Relaxed structures: P63/mmc Re(10-10) on Pna21 LiB3O5(210)

7 cells of Re(10-10) on 1 of LiB3O5(210), with [1-21-3] along [001]; the film is strained by +3.1% and −1.4% in the plane and −0.3% along its normal. The learned potential PET-MAD placed the film on the substrate, for up to three pairs of terminations. DFT then relaxed up to 6 Å on each side of the interface, with the rest of the substrate held and the rest of the film rigid, and the same atoms of each slab alone.

The interface (60 B, 20 Li, 100 O and 70 Re atoms), relaxed in r2SCAN+rVV10:
250
Lattice="5.168 0 0 0 16.8438 0 0 0 43.2" pbc="T T F"
O 3.426 4.439 6.727
O 3.612 12.521 6.827
O 3.729 10.163 7.126
B 3.021 11.357 7.194
B 4.296 5.191 7.279
O 4.196 6.616 7.442
Li 2.205 3.396 7.565
O 0.193 13.895 7.693
O 1.8 11.367 7.829
O 0.332 4.688 7.938
B 4.428 12.935 7.867
Li 0.549 16.655 7.922
O 5.082 1.694 7.96
B 3.617 9.381 8.222
O 3.767 16.631 8.241
B 3.923 1.159 8.291
B 4.987 7.312 8.263
O 2.139 14.933 8.314
B 1.214 5.454 8.649
B 1.195 14.037 8.632
O 4.648 8.595 8.666
O 2.824 1.942 8.777
O 1.006 6.825 8.803
B 1.694 10.603 8.964
O 2.526 9.473 9.071
O 4.312 12.275 9.062
B 2.829 15.93 9.087
Li 4.977 3.137 9.202
O 2.229 4.81 9.231
B 1.88 1.34 9.615
O 1.771 16.823 9.608
O 1.193 13.324 9.815
Li 2.338 7.727 10.034
O 0.891 10.914 9.992
B 0.207 12.279 10.053
O 3.556 15.333 10.247
O 1.12 2.1 10.468
B 2.856 5.01 10.505
O 3.618 6.305 10.519
O 3.818 3.918 10.73
Li 5.092 9.418 10.738
O 4.454 0.597 10.912
B 4.419 16.096 10.974
Li 2.527 13.986 11.208
O 0.163 7.608 11.447
O 4.805 12.433 11.392
B 0.321 1.435 11.513
O 1.818 5.117 11.526
B 4.416 6.551 11.591
O 0.155 15.417 11.803
B 3.802 3.242 11.897
O 2.232 8.499 11.886
O 3.807 10.304 11.855
B 3.802 11.661 11.899
B 1.218 7.702 12.343
B 1.218 16.127 12.341
O 1.223 0.64 12.384
O 4.816 2.445 12.353
O 2.729 12.377 12.418
B 1.827 4.379 12.648
O 4.386 5.855 12.739
B 2.857 9.536 12.703
O 2.729 3.32 12.778
O 2.232 15.325 12.79
Li 5.16 13.816 12.976
O 1.802 10.372 13.279
B 1.827 11.721 13.26
O 1.223 7.041 13.529
Li 2.576 1.51 13.553
O 1.026 4.643 13.72
B 0.273 5.919 13.752
O 3.61 8.908 13.814
O 1.026 12.504 14.037
B 2.857 15.493 14.099
O 3.61 16.768 14.132
Li 5.16 3.058 14.299
O 3.807 14.371 14.323
B 4.411 9.691 14.592
O 4.386 11.04 14.572
Li 2.576 7.596 14.876
O 0.145 1.248 15.073
O 4.816 6.086 15.061
B 0.273 11.876 15.148
O 1.802 15.557 15.112
B 4.411 0.189 15.203
O 0.145 9.035 15.433
O 2.232 2.123 15.498
O 3.807 3.928 15.467
B 3.802 5.285 15.51
B 3.802 13.71 15.509
B 1.218 1.326 15.954
O 2.729 6.001 16.03
B 1.218 9.751 15.953
O 1.223 11.107 15.996
O 4.816 12.913 15.965
B 2.857 3.16 16.315
B 1.827 14.847 16.26
O 2.232 8.95 16.402
O 2.729 13.788 16.39
O 4.386 16.323 16.351
Li 5.16 7.44 16.587
O 1.802 3.996 16.891
B 1.827 5.345 16.871
O 1.223 0.665 17.14
Li 2.576 11.977 17.164
O 1.026 15.111 17.331
O 3.61 2.532 17.426
B 0.273 16.387 17.364
O 1.026 6.128 17.649
B 2.857 9.117 17.711
O 3.61 10.393 17.744
O 3.807 7.995 17.934
Li 5.16 13.526 17.91
B 4.411 3.315 18.203
O 4.386 4.664 18.184
Li 2.576 1.22 18.487
O 1.802 9.181 18.724
O 0.145 11.716 18.685
O 4.816 16.554 18.673
B 0.273 5.5 18.76
B 4.411 10.657 18.815
O 0.145 2.659 19.045
B 3.802 7.334 19.12
O 2.232 12.591 19.11
O 3.807 14.396 19.079
B 3.802 15.753 19.122
B 1.219 3.386 19.55
O 1.199 4.746 19.614
O 4.811 6.542 19.575
B 1.218 11.801 19.557
O 2.739 16.465 19.662
B 1.826 8.482 19.872
O 4.391 9.922 19.938
O 2.288 2.652 19.971
O 2.738 7.426 20.02
B 2.867 13.631 19.952
Li 5.125 1.058 20.237
O 1.81 14.454 20.509
B 1.831 15.803 20.499
Li 2.544 5.58 20.692
O 1.204 11.144 20.743
O 1.022 8.745 20.945
B 0.251 10.031 20.956
O 3.581 12.97 21.109
B 2.879 2.844 21.308
O 1.016 16.584 21.255
O 3.615 4.152 21.377
Li 4.97 7.256 21.482
O 3.822 1.752 21.571
O 4.398 15.082 21.73
B 4.387 13.754 21.904
O 4.783 10.244 22.231
Li 2.185 11.966 22.18
O 1.777 2.933 22.251
B 0.206 15.96 22.343
O 0.078 5.544 22.39
B 4.332 4.462 22.498
O 3.591 8.232 22.645
B 3.762 1.01 22.727
B 3.732 9.606 22.739
O 2.22 6.34 22.865
O 5.165 13.153 22.921
O 4.716 0.145 23.106
B 2.426 7.661 23.135
B 1.145 5.555 23.267
O 1.101 15.248 23.269
B 1.766 2.175 23.362
O 2.754 10.386 23.361
O 2.655 1.141 23.558
B 0.967 13.943 23.624
O 4.225 3.81 23.665
O 1.485 8.411 23.757
B 1.654 9.76 24.014
Li 4.435 11.741 24.22
O 0.83 2.389 24.327
O 1.184 4.766 24.35
O 1.808 13.321 24.488
Li 1.704 16.576 24.474
B 0.166 3.686 24.585
O 0.735 10.491 24.662
Re 1.267 11.971 26.307
Re 0.415 2.355 26.441
Re 2.657 14.31 26.384
Re 2.012 4.78 26.456
Re 3.486 7.202 26.536
Re 4.957 9.576 26.453
Re 4.229 16.728 26.545
Re 3.052 2.289 27.19
Re 4.479 4.714 27.16
Re 0.876 7.155 27.159
Re 2.448 9.537 27.197
Re 3.834 11.942 27.156
Re 0.037 14.315 27.162
Re 1.618 16.642 27.155
Re 1.227 3.545 28.691
Re 0.491 10.763 28.694
Re 1.972 13.15 28.68
Re 4.926 1.122 28.754
Re 2.7 5.934 28.779
Re 4.183 8.351 28.805
Re 3.445 15.529 28.773
Re 2.319 1.117 29.498
Re 3.808 3.524 29.493
Re 0.12 5.933 29.49
Re 1.592 8.341 29.498
Re 3.076 10.754 29.516
Re 4.564 13.133 29.511
Re 0.873 15.541 29.49
Re 0.491 2.325 31.115
Re 1.965 4.727 31.114
Re 3.442 7.137 31.133
Re 4.932 9.55 31.127
Re 1.234 11.95 31.111
Re 2.695 14.35 31.117
Re 4.186 16.754 31.117
Re 3.077 2.321 31.871
Re 4.553 4.727 31.871
Re 0.862 7.133 31.871
Re 2.338 9.54 31.871
Re 3.815 11.946 31.871
Re 0.123 14.352 31.871
Re 1.6 16.758 31.871
Re 4.921 1.121 33.476
Re 1.23 3.527 33.476
Re 2.706 5.934 33.476
Re 4.183 8.34 33.476
Re 0.491 10.746 33.476
Re 1.968 13.152 33.476
Re 3.444 15.559 33.476
Re 2.34 1.122 34.276
Re 3.817 3.528 34.276
Re 0.125 5.934 34.276
Re 1.602 8.341 34.276
Re 3.079 10.747 34.276
Re 4.555 13.153 34.276
Re 0.864 15.56 34.276
Re 0.492 2.327 35.856
Re 1.969 4.734 35.856
Re 3.445 7.14 35.856
Re 4.922 9.546 35.856
Re 1.23 11.952 35.856
Re 2.707 14.359 35.856
Re 4.184 16.765 35.856
Re 3.071 2.324 36.477
Re 4.548 4.73 36.477
Re 0.856 7.137 36.477
Re 2.333 9.543 36.477
Re 3.809 11.949 36.477
Re 0.118 14.355 36.477
Re 1.594 16.762 36.477

The slab of Pna21 LiB3O5(210) alone (60 B, 20 Li and 100 O atoms), relaxed in r2SCAN+rVV10:
180
Lattice="5.168 0 0 0 16.8438 0 0 0 32" pbc="T T F"
O 3.426 4.439 7.001
O 3.612 12.521 7.1
O 3.729 10.163 7.399
B 3.021 11.357 7.467
B 4.296 5.191 7.552
O 4.196 6.616 7.715
Li 2.205 3.396 7.838
O 0.193 13.895 7.966
O 1.8 11.367 8.102
B 4.428 12.935 8.141
O 5.082 1.694 8.233
O 0.332 4.688 8.211
Li 0.549 16.655 8.195
B 4.987 7.312 8.536
B 3.617 9.381 8.495
O 3.767 16.631 8.514
B 3.923 1.159 8.564
O 2.139 14.933 8.587
B 1.214 5.454 8.923
O 4.648 8.595 8.94
B 1.195 14.037 8.905
O 2.824 1.942 9.05
O 1.006 6.825 9.076
B 1.694 10.603 9.237
O 2.526 9.473 9.345
O 4.312 12.275 9.335
B 2.829 15.93 9.36
Li 4.977 3.137 9.475
O 2.229 4.81 9.504
B 1.88 1.34 9.888
O 1.771 16.823 9.881
O 1.193 13.324 10.088
Li 2.338 7.727 10.307
O 0.891 10.914 10.265
B 0.207 12.279 10.326
O 3.556 15.333 10.52
O 1.12 2.1 10.741
B 2.856 5.01 10.778
O 3.618 6.305 10.792
O 3.818 3.918 11.003
Li 5.092 9.418 11.012
O 4.454 0.597 11.185
B 4.419 16.096 11.248
Li 2.527 13.986 11.481
O 0.163 7.608 11.721
O 4.805 12.433 11.665
B 0.321 1.435 11.786
O 1.818 5.117 11.799
B 4.416 6.551 11.864
O 3.807 10.304 12.129
O 0.155 15.417 12.076
B 3.802 3.242 12.17
O 2.232 8.499 12.16
B 3.802 11.661 12.172
O 4.816 2.445 12.626
B 1.218 7.702 12.616
B 1.218 16.127 12.614
O 1.223 0.64 12.657
O 2.729 12.377 12.692
B 1.827 4.379 12.921
O 4.386 5.855 13.012
B 2.857 9.536 12.976
O 2.729 3.32 13.051
O 2.232 15.325 13.063
Li 5.16 13.816 13.249
B 1.827 11.721 13.533
O 1.802 10.372 13.552
Li 2.576 1.51 13.826
O 1.223 7.041 13.802
O 1.026 4.643 13.993
B 0.273 5.919 14.025
O 3.61 8.908 14.087
O 1.026 12.504 14.311
B 2.857 15.493 14.373
O 3.61 16.768 14.405
Li 5.16 3.058 14.572
O 3.807 14.371 14.596
O 4.386 11.04 14.845
B 4.411 9.691 14.865
Li 2.576 7.596 15.149
O 0.145 1.248 15.347
O 4.816 6.086 15.334
B 0.273 11.876 15.421
O 1.802 15.557 15.386
B 4.411 0.189 15.477
O 3.807 3.928 15.74
O 0.145 9.035 15.706
O 2.232 2.123 15.771
B 3.802 5.285 15.784
B 3.802 13.71 15.782
B 1.218 1.326 16.228
B 1.218 9.751 16.226
O 4.816 12.913 16.238
O 2.729 6.001 16.303
O 1.223 11.107 16.269
B 1.827 14.847 16.533
B 2.857 3.16 16.588
O 4.386 16.323 16.624
O 2.232 8.95 16.675
O 2.729 13.788 16.663
Li 5.16 7.44 16.861
B 1.827 5.345 17.145
O 1.802 3.996 17.164
O 1.223 0.665 17.414
Li 2.576 11.977 17.438
O 1.026 15.111 17.605
B 0.273 16.387 17.637
O 3.61 2.532 17.699
O 1.026 6.128 17.922
B 2.857 9.117 17.985
O 3.61 10.393 18.017
O 3.807 7.995 18.208
Li 5.16 13.526 18.184
B 4.411 3.315 18.477
O 4.386 4.664 18.457
Li 2.576 1.22 18.761
O 4.816 16.554 18.946
B 0.273 5.5 19.033
O 1.802 9.181 18.997
O 0.145 11.716 18.958
B 4.411 10.657 19.088
O 0.145 2.659 19.318
B 3.802 7.334 19.394
O 2.232 12.591 19.383
O 3.807 14.396 19.352
B 3.802 15.753 19.395
O 4.81 6.537 19.846
B 1.222 11.796 19.838
B 1.197 3.376 19.872
O 1.193 4.738 19.903
O 2.739 16.466 19.941
B 1.832 8.487 20.15
O 4.405 9.917 20.211
B 2.902 13.604 20.225
O 2.745 7.429 20.294
O 2.209 2.612 20.369
Li 5.083 1.047 20.537
O 1.855 14.443 20.818
B 1.825 15.79 20.766
Li 2.51 5.612 20.987
O 1.235 11.121 21.01
O 1.03 8.734 21.226
B 0.269 10.035 21.236
O 3.699 12.939 21.277
O 0.966 16.562 21.493
B 2.792 2.772 21.703
Li 4.92 7.306 21.714
O 3.481 4.136 21.75
O 3.774 1.719 21.933
B 4.465 13.695 22.127
O 4.349 15.056 22.133
O 4.817 10.233 22.515
Li 2.376 11.901 22.543
B 0.241 15.955 22.648
O 1.735 2.801 22.697
O 5.129 5.57 22.671
B 4.281 4.451 22.783
O 3.607 8.213 22.948
O 0.245 13.1 22.967
B 3.775 1.009 23.118
O 2.095 6.429 23.089
B 3.798 9.589 23.094
O 4.712 0.101 23.431
B 1.347 13.89 23.443
B 1.048 5.654 23.53
B 2.422 7.715 23.473
O 1.182 15.264 23.493
O 2.906 10.347 23.8
O 2.505 13.36 23.776
Li 3.115 15.275 23.836
B 1.843 2.127 23.887
O 4.369 3.693 23.922
O 2.773 1.154 24.06
Li 4.807 11.648 24.212
O 1.616 8.407 24.287
B 1.711 9.83 24.46
B 0.423 3.692 24.56
O 1.14 4.88 24.633
O 1.019 2.526 24.917
O 0.837 10.573 25.017

The strained slab of P63/mmc Re(10-10) alone (70 Re atoms), relaxed in r2SCAN+rVV10:
70
Lattice="5.168 0 0 0 16.8438 0 0 0 23.04" pbc="T T F"
Re 0.447 2.341 6.538
Re 1.923 4.747 6.538
Re 3.4 7.153 6.538
Re 4.877 9.56 6.538
Re 1.185 11.966 6.538
Re 2.662 14.372 6.538
Re 4.138 16.778 6.538
Re 3.032 2.343 7.173
Re 4.508 4.749 7.173
Re 0.817 7.155 7.173
Re 2.293 9.561 7.173
Re 3.77 11.968 7.173
Re 0.079 14.374 7.173
Re 1.555 16.78 7.173
Re 4.878 1.139 8.776
Re 1.186 3.546 8.776
Re 2.663 5.952 8.776
Re 4.139 8.358 8.776
Re 0.448 10.764 8.776
Re 1.924 13.171 8.776
Re 3.401 15.577 8.776
Re 2.293 1.139 9.519
Re 3.77 3.545 9.519
Re 0.079 5.952 9.519
Re 1.555 8.358 9.519
Re 3.032 10.764 9.519
Re 4.508 13.171 9.519
Re 0.817 15.577 9.519
Re 0.447 2.343 11.153
Re 1.923 4.749 11.153
Re 3.4 7.155 11.153
Re 4.877 9.562 11.153
Re 1.185 11.968 11.153
Re 2.662 14.374 11.153
Re 4.138 16.78 11.153
Re 3.031 2.341 11.899
Re 4.508 4.747 11.899
Re 0.817 7.153 11.899
Re 2.293 9.56 11.899
Re 3.77 11.966 11.899
Re 0.078 14.372 11.899
Re 1.555 16.778 11.899
Re 4.876 1.141 13.504
Re 1.184 3.547 13.504
Re 2.661 5.954 13.504
Re 4.138 8.36 13.504
Re 0.446 10.766 13.504
Re 1.923 13.172 13.504
Re 3.399 15.579 13.504
Re 2.295 1.142 14.304
Re 3.772 3.548 14.304
Re 0.08 5.955 14.304
Re 1.557 8.361 14.304
Re 3.033 10.767 14.304
Re 4.51 13.173 14.304
Re 0.819 15.579 14.304
Re 0.447 2.347 15.884
Re 1.924 4.754 15.884
Re 3.4 7.16 15.884
Re 4.877 9.566 15.884
Re 1.185 11.972 15.884
Re 2.662 14.379 15.884
Re 4.138 16.785 15.884
Re 3.026 2.344 16.505
Re 4.502 4.75 16.505
Re 0.811 7.157 16.505
Re 2.288 9.563 16.505
Re 3.764 11.969 16.505
Re 0.073 14.375 16.505
Re 1.549 16.782 16.505
